Relaxed structures from a DFT study of the intrinsic stacking fault on (111) in a random zinc-blende ZnSe0.25S0.75 alloy

They can include metastable forms and reference structures, such as a clean host or a free molecule. Learned potentials proposed many of the starting structures, and made any amorphous part.

The alloy (54 S, 18 Se and 72 Zn atoms), relaxed in r2SCAN:
144
Lattice="11.5774 -6.6842 0 0 13.3684 0 0 -2.2281 18.9247" pbc="T T T"
Zn 1.959 1.117 0.305
Zn 0.097 4.475 0.318
Zn 3.874 4.479 0.323
Zn 3.852 -2.209 0.393
Zn 7.629 -2.193 0.388
Zn 9.644 1.027 0.404
Zn 5.773 1.133 0.398
Zn 1.933 7.812 0.412
Zn 5.707 7.855 0.411
Zn 0.077 11.152 0.443
Zn 9.732 -5.64 0.454
Zn 7.636 4.413 0.468
S 3.852 -2.248 2.735
S 7.673 -2.223 2.718
Se 11.573 -2.221 2.747
Se 1.946 1.075 2.748
S 5.819 1.113 2.743
S 9.632 1.141 2.746
S 5.769 7.82 2.749
S 9.639 -5.613 2.785
Se 3.894 4.485 2.763
S 7.732 4.456 2.797
S 1.928 7.844 2.763
S 0 11.119 2.785
Zn 7.707 -4.451 3.443
Zn 5.759 -1.117 3.463
Zn 9.561 -1.068 3.466
Zn 7.717 2.237 3.546
Zn 11.564 2.218 3.545
Zn 3.864 8.926 3.546
Zn 11.528 -4.503 3.596
Zn 1.934 -1.209 3.584
Zn 3.934 2.195 3.601
Zn 9.659 5.545 3.563
Zn 5.877 5.629 3.583
Zn 1.929 5.663 3.598
Se 7.7 -4.509 5.886
S 1.908 -1.129 5.924
Se 5.739 -1.109 5.896
Se 9.681 -1.08 5.893
S 0.043 2.198 5.922
S 3.865 2.237 5.936
S 7.71 2.278 5.892
S 5.803 5.548 5.921
S 9.658 5.538 5.912
S 1.948 5.591 5.925
S 0.01 8.942 5.898
S 3.829 8.903 5.89
Zn 3.886 6.684 6.628
Zn 11.562 -6.704 6.677
Zn 9.704 -3.386 6.659
Zn 3.77 0.039 6.733
Zn 7.703 0.086 6.673
Zn 5.781 3.339 6.714
Zn 9.652 3.327 6.687
Zn 1.948 3.365 6.662
Zn 7.732 6.579 6.741
Zn 0.085 6.761 6.722
Zn 1.933 10.027 6.69
Zn 5.719 -3.39 6.756
S -0.001 -0.018 9.017
S 1.959 3.338 9.007
S 9.64 3.352 9.032
S 1.94 10.048 9.033
S 5.746 -3.357 9.094
Se 9.659 -3.367 9.078
S 3.827 -0.006 9.071
Se 7.697 0.034 9.094
S 5.783 3.336 9.067
S 7.724 6.633 9.084
S 0.03 6.747 9.063
Se 3.872 6.686 9.065
Zn 0.002 11.133 9.745
Zn 1.902 1.122 9.765
Zn 0.094 4.514 9.773
Zn 9.657 -5.676 9.86
Zn 7.642 -2.259 9.888
Zn 3.839 -2.221 9.874
Zn 5.692 1.153 9.896
Zn 9.705 1.167 9.878
Zn 3.862 4.391 9.88
Zn 7.709 4.42 9.867
Zn 5.861 7.814 9.898
Zn 1.908 7.871 9.883
S 9.586 -5.598 12.199
S 3.891 -2.244 12.23
S 7.67 -2.228 12.228
Se 1.956 1.129 12.204
S 5.786 1.119 12.241
S 9.622 1.122 12.22
S 7.683 4.437 12.218
Se 11.574 4.414 12.186
Se 0.018 4.485 12.201
S 3.895 4.475 12.231
S 1.972 7.828 12.224
S 5.798 7.805 12.24
Zn 9.58 -3.371 12.931
Zn 11.508 -6.657 12.974
Zn 5.79 -3.356 13.038
Zn 3.924 -0.05 13.046
Zn 7.71 -0.009 12.99
Zn 5.776 3.33 13.025
Zn 9.57 3.312 13.024
Zn 3.875 6.692 13.005
Zn 7.688 6.655 13
Zn 0.013 6.793 12.968
Zn 2.009 3.4 13.083
Zn 2.006 10.011 13.061
S 7.675 0.009 15.348
S 7.654 6.656 15.343
S 5.772 -3.345 15.388
Se 9.623 -3.336 15.373
Se 0.014 -0.033 15.395
S 3.899 -0.015 15.388
S 5.769 3.335 15.372
S 9.617 3.342 15.363
S 1.992 3.355 15.417
Se 0.025 6.721 15.395
S 3.88 6.692 15.367
S 1.97 10.026 15.406
Zn 9.551 -5.638 16.14
Zn 9.558 1.14 16.127
Zn 7.694 4.446 16.102
Zn 3.875 -2.221 16.18
Zn 7.642 -2.178 16.194
Zn 2.017 1.139 16.157
Zn 5.792 1.127 16.161
Zn 11.574 4.344 16.185
Zn 0.07 4.425 16.21
Zn 3.889 4.493 16.178
Zn 2.023 7.838 16.217
Zn 5.78 7.805 16.162
S 3.883 -2.231 18.52
S 7.682 -2.214 18.538
S 1.983 1.111 18.487
S 5.769 1.1 18.51
S 0.032 4.465 18.546
S 3.838 4.481 18.52
Se 7.691 4.458 18.54
S 5.746 7.82 18.512
S 0.045 11.104 18.529
Se 9.637 -5.579 18.556
Se 9.645 1.105 18.555
S 1.962 7.8 18.557

The alloy (54 S, 18 Se and 72 Zn atoms), relaxed in r2SCAN:
144
Lattice="11.5774 -6.6842 0 0 13.3684 0 1.9296 1.114 18.9246" pbc="T T T"
Zn 1.963 1.12 0.303
Zn 0.093 4.472 0.321
Zn 3.873 4.484 0.332
Zn 7.633 -2.199 0.387
Zn 9.646 1.028 0.404
Zn 5.768 1.132 0.401
Zn 9.731 7.734 0.449
Zn 1.937 7.813 0.419
Zn 5.699 7.854 0.404
Zn 0.074 11.153 0.446
Zn 3.851 11.164 0.39
Zn 7.639 4.41 0.462
S 7.673 -2.227 2.717
Se 11.57 -2.223 2.749
Se 1.946 1.075 2.747
S 5.816 1.112 2.746
S 9.632 1.139 2.747
S 5.765 7.819 2.744
S 3.851 11.121 2.733
S 11.575 4.434 2.786
Se 3.894 4.486 2.769
S 7.732 4.453 2.793
S 1.929 7.843 2.768
S 9.639 7.755 2.781
Zn 7.705 8.913 3.439
Zn 5.759 -1.119 3.462
Zn 9.558 -1.07 3.468
Zn 7.717 2.235 3.545
Zn 11.563 2.218 3.545
Zn 3.864 8.928 3.547
Zn 11.527 -4.505 3.596
Zn 3.932 2.195 3.603
Zn 9.657 5.545 3.561
Zn 5.88 5.629 3.582
Zn 1.927 5.661 3.601
Zn 1.934 12.159 3.583
S 11.621 -4.484 5.922
Se 5.741 -1.11 5.894
Se 9.679 -1.083 5.895
S 3.865 2.242 5.937
S 7.713 2.276 5.891
S 11.588 2.258 5.898
S 5.809 5.549 5.921
S 9.657 5.538 5.91
S 1.949 5.592 5.928
S 3.83 8.908 5.891
Se 7.701 8.857 5.882
S 1.908 12.242 5.924
Zn 3.891 6.686 6.62
Zn 9.702 -3.39 6.661
Zn 3.773 0.042 6.725
Zn 7.703 0.085 6.677
Zn 11.661 0.076 6.718
Zn 5.785 3.338 6.711
Zn 9.653 3.328 6.686
Zn 1.946 3.366 6.67
Zn 7.736 6.581 6.749
Zn 11.559 6.665 6.673
Zn 1.931 10.03 6.693
Zn 5.724 9.978 6.756
S 1.954 3.336 9.017
S 9.639 3.352 9.032
S 11.568 6.668 9.013
S 1.935 10.051 9.038
Se 9.654 -3.376 9.082
S 3.831 0 9.063
Se 7.696 0.03 9.099
S 11.6 0.058 9.057
S 5.791 3.331 9.063
S 7.732 6.636 9.093
Se 3.88 6.689 9.055
S 5.757 10.009 9.093
Zn 11.656 -2.172 9.776
Zn 1.897 1.108 9.756
Zn 11.571 4.459 9.752
Zn 7.649 -2.261 9.905
Zn 5.695 1.151 9.905
Zn 9.703 1.169 9.876
Zn 3.871 4.392 9.862
Zn 7.711 4.423 9.868
Zn 9.662 7.693 9.892
Zn 5.866 7.813 9.903
Zn 1.907 7.861 9.862
Zn 3.849 11.152 9.851
S 7.681 -2.226 12.248
Se 11.569 -2.194 12.204
Se 1.947 1.094 12.193
S 9.619 1.13 12.218
S 7.685 4.446 12.219
Se 11.553 4.437 12.195
S 3.914 4.476 12.208
S 1.97 7.808 12.199
S 5.806 7.804 12.247
S 9.596 7.775 12.238
S 3.913 11.134 12.201
S 5.79 1.117 12.253
Zn 9.572 -3.374 13
Zn 7.719 -0.003 13.01
Zn 11.582 0.119 12.97
Zn 5.788 3.332 13.029
Zn 9.558 3.311 13.037
Zn 2.013 3.388 12.978
Zn 3.878 6.689 12.997
Zn 7.693 6.652 13.025
Zn 2.015 10.012 12.954
Zn 5.792 10.014 13.037
Zn 3.925 -0.054 13.057
Zn 11.511 6.72 13.056
S 9.578 -3.368 15.345
S 3.898 -0.014 15.404
S 7.704 0.001 15.371
Se 11.559 0.033 15.399
Se 1.963 3.311 15.398
S 5.816 3.336 15.375
S 9.587 3.351 15.378
S 3.906 6.689 15.36
S 7.695 6.672 15.373
S 11.549 6.693 15.385
Se 1.962 10.046 15.383
S 5.806 10.03 15.386
Zn 11.488 -2.291 16.111
Zn 11.494 4.476 16.112
Zn 9.615 7.791 16.107
Zn 7.708 -2.214 16.162
Zn 1.937 1.004 16.192
Zn 5.802 1.123 16.161
Zn 9.561 1.164 16.212
Zn 3.948 4.495 16.166
Zn 7.704 4.471 16.174
Zn 2.018 7.764 16.228
Zn 5.8 7.819 16.159
Zn 3.947 11.173 16.225
S 7.674 -2.204 18.511
Se 11.568 -2.236 18.537
S 1.977 1.08 18.535
S 5.812 1.114 18.507
S 7.693 4.442 18.519
Se 11.579 4.445 18.545
S 3.915 4.46 18.492
S 5.761 7.82 18.508
Se 9.617 7.801 18.543
S 9.608 1.126 18.55
S 1.968 7.806 18.557
S 3.889 11.142 18.562

The alloy (54 S, 18 Se and 72 Zn atoms), relaxed in r2SCAN:
144
Lattice="11.5774 -6.6842 0 0 13.3684 0 -1.9296 1.114 18.9247" pbc="T T T"
Zn 1.961 1.121 0.3
Zn 0.094 4.473 0.322
Zn 3.869 4.477 0.322
Zn 3.847 -2.208 0.388
Zn 7.636 -2.193 0.39
Zn 9.644 1.031 0.41
Zn 5.773 1.132 0.395
Zn 1.935 7.814 0.412
Zn 5.708 7.849 0.41
Zn 0.077 11.153 0.445
Zn 7.639 4.418 0.47
Zn 9.724 7.736 0.454
S 7.676 -2.223 2.72
Se 1.947 1.074 2.745
S 5.819 1.112 2.742
Se -0.005 4.462 2.749
S 5.77 7.818 2.748
S 3.851 11.119 2.732
S 9.633 1.14 2.751
Se 3.895 4.483 2.762
S 7.733 4.457 2.799
S 1.929 7.842 2.764
S 9.638 7.757 2.785
S 0 11.118 2.786
Zn 7.706 8.917 3.446
Zn 5.758 -1.118 3.461
Zn 9.562 -1.069 3.471
Zn 7.717 2.237 3.545
Zn -0.012 8.902 3.546
Zn 3.865 8.925 3.545
Zn -0.048 2.179 3.594
Zn 3.933 2.193 3.601
Zn 9.66 5.545 3.562
Zn 5.876 5.629 3.584
Zn 1.931 5.66 3.598
Zn 1.935 12.158 3.583
Se 5.736 -1.107 5.895
Se 9.68 -1.081 5.897
S 0.044 2.199 5.92
S 3.862 2.239 5.936
S 7.711 2.28 5.891
S 9.658 5.54 5.911
S 1.951 5.588 5.925
S 5.802 5.553 5.922
S 0.009 8.941 5.899
S 3.827 8.904 5.889
Se 7.701 8.864 5.888
S 1.907 12.238 5.923
Zn 3.884 6.687 6.633
Zn 9.708 -3.388 6.666
Zn 3.766 0.041 6.731
Zn 7.702 0.088 6.671
Zn 5.78 3.342 6.706
Zn 9.654 3.33 6.689
Zn 1.945 3.364 6.671
Zn 7.733 6.583 6.74
Zn 0.089 6.759 6.716
Zn 1.931 10.025 6.694
Zn -0.015 13.349 6.672
Zn 5.717 9.98 6.754
S 1.954 3.334 9.018
S 9.646 3.355 9.035
S 1.937 10.043 9.039
S 0.002 13.352 9.011
Se 9.669 -3.374 9.087
S 3.818 -0.003 9.069
Se 7.697 0.034 9.092
S 5.781 3.338 9.056
S 7.73 6.637 9.083
S 0.039 6.74 9.055
Se 3.866 6.689 9.07
S 5.743 10.008 9.09
Zn 1.893 1.118 9.783
Zn 0.095 4.52 9.794
Zn 0.008 11.147 9.751
Zn 7.646 -2.268 9.872
Zn 5.685 1.155 9.882
Zn 9.72 1.161 9.859
Zn 3.861 4.389 9.874
Zn 7.706 4.422 9.855
Zn 9.667 7.683 9.873
Zn 5.862 7.808 9.896
Zn 1.9 7.868 9.902
Zn 3.836 11.149 9.866
S 3.884 -2.236 12.219
S 7.676 -2.245 12.208
Se 1.937 1.12 12.229
S 5.775 1.12 12.223
S 9.652 1.11 12.196
S 7.675 4.438 12.203
Se 0.017 4.503 12.226
S 3.891 4.469 12.223
S 1.953 7.826 12.248
S 5.801 7.791 12.239
S 9.609 7.752 12.214
Se 0.005 11.134 12.193
Zn 9.585 -3.388 12.922
Zn 7.719 -0.004 12.907
Zn 5.774 3.328 13.018
Zn 9.574 3.307 12.951
Zn 3.866 6.684 12.996
Zn 7.703 6.65 13.004
Zn 5.779 10.01 13.001
Zn 3.92 -0.046 13.054
Zn 2.009 3.395 13.082
Zn 0.007 6.795 13.062
Zn 2.001 10.02 13.056
Zn -0.068 13.4 13.091
S 7.697 6.678 15.349
S 5.727 10.003 15.343
Se 9.664 -3.387 15.36
S 0.019 0.005 15.427
S 3.853 -0.007 15.399
Se 7.702 0.011 15.356
S 1.973 3.347 15.413
S 5.743 3.351 15.365
Se 9.659 3.357 15.382
S 0.048 6.712 15.402
S 3.841 6.68 15.354
S 1.962 10.038 15.4
Zn 7.635 -2.295 16.118
Zn 0.072 4.492 16.144
Zn 7.633 4.48 16.128
Zn 5.769 7.785 16.084
Zn 3.863 -2.219 16.185
Zn 1.944 1.124 16.165
Zn 9.712 1.08 16.231
Zn 5.723 1.16 16.2
Zn 3.868 4.483 16.175
Zn 9.631 7.694 16.207
Zn 1.958 7.827 16.174
Zn 0.078 11.174 16.204
S 3.819 -2.206 18.527
Se 7.709 -2.235 18.54
S 1.953 1.112 18.512
S 5.756 1.128 18.542
S 3.842 4.446 18.519
S 0.047 4.457 18.479
S 1.907 7.82 18.518
Se 5.762 7.8 18.527
S 0.027 11.141 18.549
S -1.89 14.452 18.542
S 9.679 1.123 18.559
Se 7.717 4.449 18.555

The alloy (54 S, 18 Se and 72 Zn atoms), relaxed in r2SCAN:
144
Lattice="11.5774 -6.6842 0 0 13.3684 0 1.9296 1.114 18.9242" pbc="T T T"
Zn 1.974 1.122 0.316
Zn 0.108 4.487 0.334
Zn 3.87 4.47 0.318
Zn 7.633 -2.207 0.375
Zn 9.652 1.042 0.399
Zn 5.767 1.126 0.407
Zn 9.739 7.748 0.431
Zn 1.93 7.812 0.414
Zn 5.684 7.837 0.428
Zn 0.078 11.166 0.445
Zn 3.83 11.15 0.388
Zn 7.636 4.407 0.469
S 7.676 -2.231 2.709
S 5.818 1.109 2.75
S 9.635 1.144 2.743
S 3.843 11.117 2.732
Se 11.577 -2.216 2.756
Se 1.951 1.077 2.756
S 11.579 4.44 2.784
Se 3.895 4.48 2.759
S 7.734 4.451 2.798
S 1.928 7.844 2.763
S 5.762 7.814 2.762
S 9.641 7.762 2.769
Zn 7.707 8.913 3.44
Zn 5.758 -1.126 3.453
Zn 9.558 -1.067 3.461
Zn 7.719 2.233 3.548
Zn 11.565 2.222 3.542
Zn 11.527 -4.502 3.594
Zn 3.937 2.195 3.61
Zn 5.877 5.621 3.586
Zn 9.659 5.551 3.553
Zn 1.936 5.664 3.601
Zn 3.86 8.926 3.553
Zn 1.935 12.161 3.591
S 11.619 -4.483 5.921
Se 5.74 -1.115 5.887
Se 9.677 -1.081 5.89
S 3.866 2.238 5.943
S 7.712 2.275 5.894
S 11.587 2.26 5.895
S 5.804 5.545 5.924
S 9.657 5.543 5.903
S 1.951 5.591 5.927
S 3.825 8.902 5.896
Se 7.701 8.859 5.884
S 1.907 12.24 5.93
Zn 3.888 6.682 6.633
Zn 9.703 -3.386 6.663
Zn 3.776 0.036 6.728
Zn 7.699 0.082 6.674
Zn 11.661 0.077 6.712
Zn 5.784 3.336 6.719
Zn 9.653 3.333 6.681
Zn 1.947 3.365 6.667
Zn 7.733 6.58 6.74
Zn 11.558 6.668 6.673
Zn 1.929 10.026 6.697
Zn 5.719 9.976 6.756
S 1.959 3.338 9.013
S 9.645 3.361 9.026
S 11.571 6.674 9.013
S 1.934 10.044 9.042
Se 9.659 -3.366 9.085
S 3.837 -0.009 9.066
Se 7.694 0.028 9.096
S 11.606 0.063 9.051
S 5.79 3.331 9.072
S 7.727 6.636 9.084
Se 3.875 6.68 9.069
S 5.746 10.005 9.092
Zn 1.907 1.112 9.746
Zn 11.58 4.465 9.747
Zn 11.668 -2.163 9.77
Zn 9.704 1.172 9.849
Zn 7.639 -2.267 9.889
Zn 5.697 1.15 9.906
Zn 3.868 4.384 9.879
Zn 7.714 4.424 9.86
Zn 9.653 7.697 9.869
Zn 5.863 7.808 9.897
Zn 1.907 7.858 9.876
Zn 3.838 11.145 9.861
S 7.66 -2.24 12.225
Se 11.593 -2.184 12.194
Se 1.965 1.113 12.178
S 5.792 1.115 12.25
S 9.619 1.139 12.182
S 7.692 4.441 12.207
Se 11.566 4.448 12.185
S 3.902 4.459 12.227
S 1.967 7.808 12.213
S 5.797 7.795 12.236
S 9.579 7.776 12.208
S 3.891 11.119 12.21
Zn 11.504 -4.503 12.937
Zn 9.551 -1.067 12.919
Zn 5.771 -1.108 13.027
Zn 11.576 2.136 12.959
Zn 7.715 2.235 13.006
Zn 2.026 5.612 13.025
Zn 5.806 5.579 13.004
Zn 9.567 5.582 13.018
Zn 3.878 8.916 13.008
Zn 7.693 8.922 13.017
Zn 2.004 12.207 13.039
Zn 3.926 2.273 13.059
Se 11.587 -4.495 15.362
S 5.754 -1.115 15.38
Se 9.593 -1.102 15.36
S 3.898 2.228 15.397
Se 11.586 2.224 15.385
S 7.685 2.25 15.363
S 2.01 5.591 15.366
S 5.805 5.578 15.36
S 9.603 5.57 15.354
S 3.883 8.92 15.364
S 7.669 8.905 15.363
S 1.975 12.248 15.377
Zn 11.65 -2.179 16.098
Zn 3.903 4.451 16.14
Zn 11.575 4.554 16.103
Zn 9.557 7.771 16.134
Zn 7.625 -2.276 16.194
Zn 2.015 1.071 16.183
Zn 5.806 1.101 16.163
Zn 9.563 1.168 16.233
Zn 7.708 4.454 16.161
Zn 2.015 7.783 16.197
Zn 5.774 7.79 16.155
Zn 3.859 11.121 16.185
S 7.657 -2.224 18.538
Se 11.593 -2.213 18.528
S 1.992 1.096 18.531
S 5.815 1.101 18.513
S 7.697 4.433 18.512
S 3.906 4.45 18.477
Se 11.586 4.465 18.543
S 1.965 7.813 18.537
S 5.752 7.81 18.508
S 3.87 11.133 18.535
S 9.613 1.126 18.567
Se 9.609 7.801 18.566

The alloy (54 S, 18 Se and 72 Zn atoms), relaxed in r2SCAN:
144
Lattice="11.5774 -6.6842 0 0 13.3684 0 -1.9296 1.114 18.9246" pbc="T T T"
Zn 1.965 1.124 0.295
Zn 0.087 4.486 0.309
Zn 3.883 4.472 0.336
Zn 3.845 -2.217 0.39
Zn 7.637 -2.207 0.386
Zn 9.632 1.037 0.429
Zn 5.793 1.117 0.392
Zn 1.923 7.826 0.392
Zn 5.712 7.843 0.424
Zn 0.062 11.167 0.448
Zn 7.649 4.409 0.46
Zn 9.716 7.742 0.463
S 7.675 -2.227 2.716
Se 1.948 1.075 2.743
S 5.825 1.108 2.74
Se -0.008 4.466 2.74
S 3.848 11.114 2.733
S 9.627 1.144 2.762
Se 3.898 4.479 2.772
S 7.736 4.454 2.792
S 1.926 7.845 2.75
S 5.771 7.816 2.759
S 9.635 7.762 2.789
S -0.004 11.123 2.786
Zn 5.758 -1.122 3.457
Zn 9.559 -1.07 3.469
Zn -0.011 8.906 3.542
Zn 3.86 8.921 3.546
Zn 7.704 8.919 3.453
Zn -0.047 2.184 3.591
Zn 3.937 2.187 3.601
Zn 7.713 2.239 3.554
Zn 9.657 5.549 3.563
Zn 5.881 5.624 3.586
Zn 1.929 5.664 3.589
Zn 1.935 12.16 3.583
Se 5.739 -1.112 5.89
Se 9.679 -1.082 5.896
S 0.044 2.202 5.918
S 3.868 2.237 5.937
S 7.711 2.278 5.898
S 5.807 5.547 5.924
S 9.658 5.542 5.91
S 1.95 5.59 5.918
S 0.011 8.942 5.895
S 3.827 8.902 5.891
Se 7.701 8.861 5.894
S 1.909 12.239 5.924
Zn 3.886 6.681 6.627
Zn 9.706 -3.387 6.668
Zn 3.773 0.038 6.729
Zn 7.7 0.083 6.675
Zn 5.783 3.338 6.719
Zn 9.655 3.331 6.682
Zn 1.949 3.364 6.661
Zn 7.734 6.58 6.745
Zn 0.087 6.76 6.713
Zn 1.931 10.026 6.695
Zn -0.015 13.352 6.672
Zn 5.716 9.978 6.757
S 1.957 3.334 9.008
S 9.645 3.36 9.027
S 1.932 10.041 9.04
S -0.003 13.358 9.012
Se 9.658 -3.367 9.089
S 3.831 -0.006 9.067
Se 7.693 0.029 9.097
S 5.789 3.336 9.072
S 7.728 6.636 9.087
S 0.028 6.743 9.052
Se 3.871 6.681 9.063
S 5.742 10.009 9.094
Zn 0.003 11.149 9.746
Zn 1.904 1.113 9.759
Zn 9.706 1.171 9.849
Zn 0.093 4.517 9.771
Zn 7.638 -2.265 9.891
Zn 5.693 1.154 9.898
Zn 3.862 4.384 9.873
Zn 7.717 4.425 9.864
Zn 9.658 7.694 9.869
Zn 5.859 7.81 9.889
Zn 1.904 7.856 9.879
Zn 3.832 11.147 9.86
S 7.664 -2.239 12.228
Se 1.96 1.113 12.194
S 5.787 1.119 12.24
S 9.627 1.141 12.181
S 7.703 4.443 12.211
Se 0.024 4.494 12.196
S 3.891 4.457 12.218
S 1.961 7.804 12.218
S 5.795 7.796 12.226
S 9.594 7.771 12.206
Se -0.01 11.135 12.184
S 3.882 11.122 12.209
Zn 9.566 -1.066 12.913
Zn 5.765 -1.104 13.011
Zn -0.076 2.185 12.968
Zn 7.714 2.228 12.994
Zn 2.024 5.61 13.043
Zn 5.798 5.572 12.975
Zn 9.58 5.586 13.035
Zn 0 8.831 12.968
Zn 3.873 8.917 12.996
Zn 7.706 8.911 12.995
Zn 3.925 2.276 13.06
Zn 1.995 12.205 13.057
S 7.679 2.236 15.348
S 5.785 5.56 15.324
S 3.875 8.922 15.35
S 7.692 8.876 15.336
S 1.957 -1.122 15.398
S 5.742 -1.11 15.362
Se 9.62 -1.096 15.352
Se 0.002 2.2 15.399
S 3.897 2.235 15.399
S 2.01 5.589 15.389
S 9.623 5.578 15.377
Se 0.01 8.93 15.397
Zn 7.628 -2.288 16.092
Zn 7.698 4.455 16.09
Zn 5.776 7.774 16.08
Zn 2.024 1.076 16.185
Zn 5.798 1.103 16.172
Zn 9.563 1.177 16.222
Zn 3.903 4.448 16.174
Zn 0.08 4.513 16.16
Zn 2.011 7.788 16.201
Zn 9.56 7.766 16.206
Zn 3.855 11.12 16.177
Zn -0.005 11.237 16.193
S 9.677 -5.583 18.545
Se 7.711 -2.238 18.522
S 1.966 1.104 18.529
S 5.773 1.108 18.526
S 3.85 4.433 18.52
Se 7.726 4.443 18.532
S 0.053 4.468 18.494
S 1.91 7.816 18.54
Se 5.762 7.795 18.528
S 3.815 11.149 18.526
S 0.009 11.163 18.542
S 9.653 1.143 18.554

The alloy (54 S, 18 Se and 72 Zn atoms), relaxed in r2SCAN:
144
Lattice="11.5774 -6.6842 0 0 13.3684 0 0 -2.2281 18.9253" pbc="T T T"
Zn 1.97 1.123 0.32
Zn 0.1 4.487 0.298
Zn 3.88 4.468 0.321
Zn 3.848 -2.219 0.392
Zn 7.626 -2.212 0.395
Zn 9.64 1.028 0.405
Zn 5.776 1.117 0.394
Zn 1.934 7.814 0.421
Zn 5.704 7.843 0.414
Zn 0.076 11.18 0.425
Zn 9.723 -5.622 0.459
Zn 7.632 4.415 0.476
S 3.851 -2.252 2.735
S 7.674 -2.23 2.721
Se 11.573 -2.219 2.732
S 5.821 1.108 2.741
S 9.63 1.139 2.747
S 9.637 -5.609 2.786
Se 1.951 1.074 2.759
Se 3.897 4.48 2.761
S 7.731 4.456 2.803
S 1.929 7.842 2.768
S 5.768 7.816 2.752
S 0.001 11.127 2.772
Zn 7.704 -4.455 3.45
Zn 5.759 -1.121 3.461
Zn 9.563 -1.071 3.464
Zn 7.717 2.234 3.547
Zn 11.563 2.224 3.534
Zn 11.529 -4.498 3.591
Zn 1.935 -1.213 3.587
Zn 3.939 2.193 3.605
Zn 9.661 5.546 3.559
Zn 5.875 5.627 3.589
Zn 1.93 5.657 3.594
Zn 3.865 8.924 3.55
Se 7.7 -4.507 5.891
S 1.907 -1.129 5.927
Se 5.74 -1.11 5.894
Se 9.68 -1.081 5.892
S 0.043 2.204 5.918
S 3.868 2.238 5.94
S 7.711 2.277 5.893
S 5.805 5.549 5.926
S 9.658 5.542 5.907
S 1.95 5.589 5.922
S 0.01 8.946 5.889
S 3.828 8.903 5.893
Zn 3.886 6.683 6.63
Zn 11.56 -6.699 6.673
Zn 9.705 -3.386 6.666
Zn 3.772 0.038 6.73
Zn 7.703 0.085 6.675
Zn 5.783 3.338 6.718
Zn 9.654 3.331 6.681
Zn 1.948 3.364 6.665
Zn 7.734 6.581 6.743
Zn 0.087 6.764 6.708
Zn 1.93 10.025 6.694
Zn 5.717 -3.389 6.759
S 11.57 -6.693 9.013
S 1.959 3.332 9.011
S 9.643 3.359 9.026
S 0.03 6.746 9.047
S 1.935 10.04 9.039
S 5.744 -3.361 9.095
Se 9.659 -3.367 9.087
S 3.83 -0.011 9.068
Se 7.694 0.029 9.097
S 5.787 3.332 9.071
S 7.728 6.638 9.086
Se 3.875 6.679 9.066
Zn 0.004 11.148 9.736
Zn 1.904 1.11 9.758
Zn 0.093 4.521 9.763
Zn 9.655 -5.671 9.877
Zn 7.64 -2.266 9.889
Zn 3.835 -2.225 9.866
Zn 5.692 1.149 9.896
Zn 9.707 1.169 9.851
Zn 3.864 4.384 9.878
Zn 7.713 4.426 9.858
Zn 5.861 7.81 9.895
Zn 1.908 7.855 9.879
S 9.583 -5.59 12.217
S 3.889 -2.251 12.217
S 7.663 -2.241 12.225
Se 1.962 1.112 12.192
S 5.783 1.112 12.238
S 9.626 1.136 12.185
S 7.692 4.448 12.204
Se 0.022 4.502 12.186
S 3.892 4.462 12.225
Se 11.57 4.45 12.173
S 1.969 7.802 12.217
S 5.795 7.797 12.233
Zn 9.56 -1.076 12.919
Zn 11.504 -4.49 12.952
Zn 7.691 -4.447 13.018
Zn 5.774 -1.108 13.023
Zn 7.708 2.233 12.975
Zn 2.018 5.609 13.045
Zn 5.795 5.58 12.994
Zn 9.579 5.579 13.014
Zn 0.007 8.83 12.955
Zn 3.877 8.912 13.012
Zn 1.998 -1.167 13.052
Zn 3.928 2.279 13.059
S 7.67 2.246 15.323
S 5.782 5.579 15.349
S 7.664 -4.468 15.365
S 1.967 -1.13 15.392
S 5.764 -1.114 15.377
Se 9.609 -1.123 15.36
Se 0.008 2.217 15.378
S 3.905 2.248 15.397
S 1.993 5.586 15.392
S 9.623 5.558 15.351
Se 0.023 8.922 15.381
S 3.879 8.912 15.369
Zn 9.557 -5.607 16.111
Zn 2.023 1.08 16.147
Zn 9.558 1.171 16.147
Zn 7.696 4.454 16.092
Zn 3.872 -2.251 16.172
Zn 7.633 -2.275 16.199
Zn 5.804 1.103 16.161
Zn 0.073 4.518 16.198
Zn 3.89 4.463 16.177
Zn 11.575 4.543 16.18
Zn 2.01 7.777 16.213
Zn 5.771 7.78 16.16
Se 9.639 -5.57 18.536
S 3.882 -2.242 18.518
S 7.684 -2.238 18.544
S 1.987 1.107 18.484
S 5.778 1.087 18.513
S 0.034 4.486 18.539
S 3.833 4.471 18.524
Se 7.692 4.457 18.536
S 5.74 7.806 18.515
S 0.044 11.15 18.528
Se 9.646 1.114 18.572
S 1.953 7.797 18.555
